Relaxed crystal structures

Ag2SrZrO4 (C2/m), relaxed in PBE:
{"group": "C2/m", "cell": {"a": 12.667, "b": 3.439, "c": 6.384, "beta": 99.17}, "sites": [["Sr", "2a", 0, 0, 0], ["Zr", "2d", 0, 0.5, 0.5], ["Ag", "4i", 0.2507, 0, 0.7009], ["O", "4i", 0.0839, 0, 0.6587], ["O", "4i", 0.4156, 0, 0.7531]]}
